Relaxed crystal structures

YCo3O6 (C2/m), relaxed in r2SCAN:
{"group": "C2/m", "cell": {"a": 4.881, "b": 8.448, "c": 5.452, "beta": 107.28}, "sites": [["Y", "2b", 0, 0.5, 0], ["Co", "2c", 0, 0, 0.5], ["Co", "4h", 0, 0.3318, 0.5], ["O", "4i", 0.2723, 0, 0.3093], ["O", "8j", 0.2681, 0.3345, 0.3072]]}

Lu3ScO6 (C2/m), relaxed in r2SCAN:
{"group": "C2/m", "cell": {"a": 5.666, "b": 9.813, "c": 5.591, "beta": 110.4}, "sites": [["Lu", "2b", 0, 0.5, 0], ["Sc", "2c", 0, 0, 0.5], ["Lu", "4h", 0, 0.3274, 0.5], ["O", "4i", 0.2868, 0, 0.2745], ["O", "8j", 0.2559, 0.3516, 0.2896]]}

YMo3O6 (P-1), relaxed in r2SCAN:
{"group": "P-1", "cell": {"a": 5.008, "b": 8.428, "c": 5.997, "alpha": 76.63, "beta": 80.94, "gamma": 90.05}, "sites": [["Y", "1c", 0, 0.5, 0], ["Y", "1d", 0.5, 0, 0], ["Mo", "2i", 0.7841, 0.9164, 0.5053], ["Mo", "2i", 0.7864, 0.2452, 0.5035], ["Mo", "2i", 0.7833, 0.5867, 0.5059], ["O", "2i", 0.115, 0.9587, 0.2493], ["O", "2i", 0.1284, 0.2859, 0.2483], ["O", "2i", 0.1303, 0.6266, 0.2559], ["O", "2i", 0.6086, 0.1135, 0.2958], ["O", "2i", 0.627, 0.4497, 0.2983], ["O", "2i", 0.6071, 0.7876, 0.2975]]}

YNb3O6 (P-1), relaxed in r2SCAN:
{"group": "P-1", "cell": {"a": 5.191, "b": 8.681, "c": 5.981, "alpha": 76.19, "beta": 81.85, "gamma": 89.97}, "sites": [["Y", "1c", 0, 0.5, 0], ["Y", "1d", 0.5, 0, 0], ["Nb", "2i", 0.7855, 0.9143, 0.5026], ["Nb", "2i", 0.7839, 0.2505, 0.5019], ["Nb", "2i", 0.7794, 0.5843, 0.5021], ["O", "2i", 0.1359, 0.9583, 0.248], ["O", "2i", 0.1383, 0.2913, 0.2447], ["O", "2i", 0.137, 0.6254, 0.2477], ["O", "2i", 0.6048, 0.1097, 0.3049], ["O", "2i", 0.6208, 0.4495, 0.301], ["O", "2i", 0.6025, 0.788, 0.3028]]}

YV3O6 (C2/m), relaxed in r2SCAN:
{"group": "C2/m", "cell": {"a": 5.072, "b": 8.648, "c": 5.613, "beta": 106.47}, "sites": [["Y", "2a", 0, 0, 0], ["V", "2d", 0, 0.5, 0.5], ["V", "4h", 0, 0.178, 0.5], ["O", "4i", 0.2188, 0, 0.6946], ["O", "8j", 0.2285, 0.3369, 0.7124]]}

YV3O6 (C2/m), relaxed in r2SCANh:
{"group": "C2/m", "cell": {"a": 5.105, "b": 8.689, "c": 5.593, "beta": 106.86}, "sites": [["Y", "2a", 0, 0, 0], ["V", "2d", 0, 0.5, 0.5], ["V", "4h", 0, 0.1766, 0.5], ["O", "4i", 0.2188, 0, 0.6941], ["O", "8j", 0.2299, 0.3368, 0.7104]]}

GdV3O6 (C2/m), relaxed in r2SCAN:
{"group": "C2/m", "cell": {"a": 5.09, "b": 8.655, "c": 5.688, "beta": 106.07}, "sites": [["Gd", "2a", 0, 0, 0], ["V", "2d", 0, 0.5, 0.5], ["V", "4h", 0, 0.1775, 0.5], ["O", "4i", 0.2186, 0, 0.6907], ["O", "8j", 0.2258, 0.3362, 0.7082]]}

CaV3O6 (C2/m), relaxed in r2SCAN:
{"group": "C2/m", "cell": {"a": 4.991, "b": 8.633, "c": 5.781, "beta": 105.08}, "sites": [["Ca", "2a", 0, 0, 0], ["V", "2d", 0, 0.5, 0.5], ["V", "4h", 0, 0.1765, 0.5], ["O", "4i", 0.2166, 0, 0.6833], ["O", "8j", 0.2318, 0.3361, 0.6976]]}

YTi3O6 (P-1), relaxed in r2SCAN:
{"group": "P-1", "cell": {"a": 5.091, "b": 5.656, "c": 5.101, "alpha": 74, "beta": 59.88, "gamma": 81.42}, "sites": [["Y", "1d", 0.5, 0, 0], ["Ti", "1h", 0.5, 0.5, 0.5], ["Ti", "2i", 0.1398, 0.4994, 0.1916], ["O", "2i", 0.1731, 0.7219, 0.4243], ["O", "2i", 0.1764, 0.2923, 0.9004], ["O", "2i", 0.4984, 0.6964, 0.7818]]}

YTi3O6 (C2/m), no spin, relaxed in r2SCAN:
{"group": "C2/m", "cell": {"a": 5.156, "b": 8.661, "c": 5.631, "beta": 104.94}, "sites": [["Y", "2a", 0, 0, 0], ["Ti", "2d", 0, 0.5, 0.5], ["Ti", "4h", 0, 0.1847, 0.5], ["O", "4i", 0.2165, 0, 0.6927], ["O", "8j", 0.2481, 0.3356, 0.7158]]}

GdV3O6 (Pnma), relaxed in r2SCAN:
{"group": "Pnma", "cell": {"a": 9.275, "b": 8.656, "c": 10.827}, "sites": [["Gd", "8d", 0.7566, 0.5539, 0.6563], ["V", "4c", 0.4172, 0.25, 0.1047], ["V", "8d", 0.4176, 0.5936, 0.1026], ["V", "4c", 0.4346, 0.25, 0.6189], ["V", "8d", 0.4356, 0.5911, 0.6102], ["O", "4c", 0.2051, 0.25, 0.1742], ["O", "8d", 0.2105, 0.5783, 0.153], ["O", "4c", 0.1235, 0.25, 0.462], ["O", "8d", 0.1129, 0.5839, 0.4825], ["O", "4c", 0.5175, 0.25, 0.7895], ["O", "8d", 0.5232, 0.5794, 0.7775], ["O", "4c", 0.4049, 0.25, 0.4238], ["O", "8d", 0.4252, 0.5872, 0.429]]}

GdV3O6 (P212121), relaxed in r2SCAN:
{"group": "P2_12_12_1", "cell": {"a": 9.274, "b": 8.743, "c": 10.779}, "sites": [["Gd", "4a", 0.7528, 0.276, 0.4054], ["Gd", "4a", 0.7579, 0.8934, 0.4077], ["V", "4a", 0.4163, 0.246, 0.8516], ["V", "4a", 0.4173, 0.5765, 0.8575], ["V", "4a", 0.4186, 0.9168, 0.8486], ["V", "4a", 0.4331, 0.2435, 0.3596], ["V", "4a", 0.4476, 0.5836, 0.3624], ["V", "4a", 0.4297, 0.9187, 0.3708], ["O", "4a", 0.2087, 0.2563, 0.9011], ["O", "4a", 0.2104, 0.5837, 0.919], ["O", "4a", 0.2075, 0.9149, 0.9095], ["O", "4a", 0.1143, 0.2549, 0.234], ["O", "4a", 0.124, 0.5884, 0.2204], ["O", "4a", 0.1133, 0.9235, 0.2217], ["O", "4a", 0.5206, 0.2538, 0.5272], ["O", "4a", 0.5127, 0.5858, 0.5415], ["O", "4a", 0.5359, 0.9136, 0.5274], ["O", "4a", 0.4206, 0.2475, 0.1769], ["O", "4a", 0.4102, 0.5824, 0.1722], ["O", "4a", 0.4252, 0.9166, 0.1852]]}
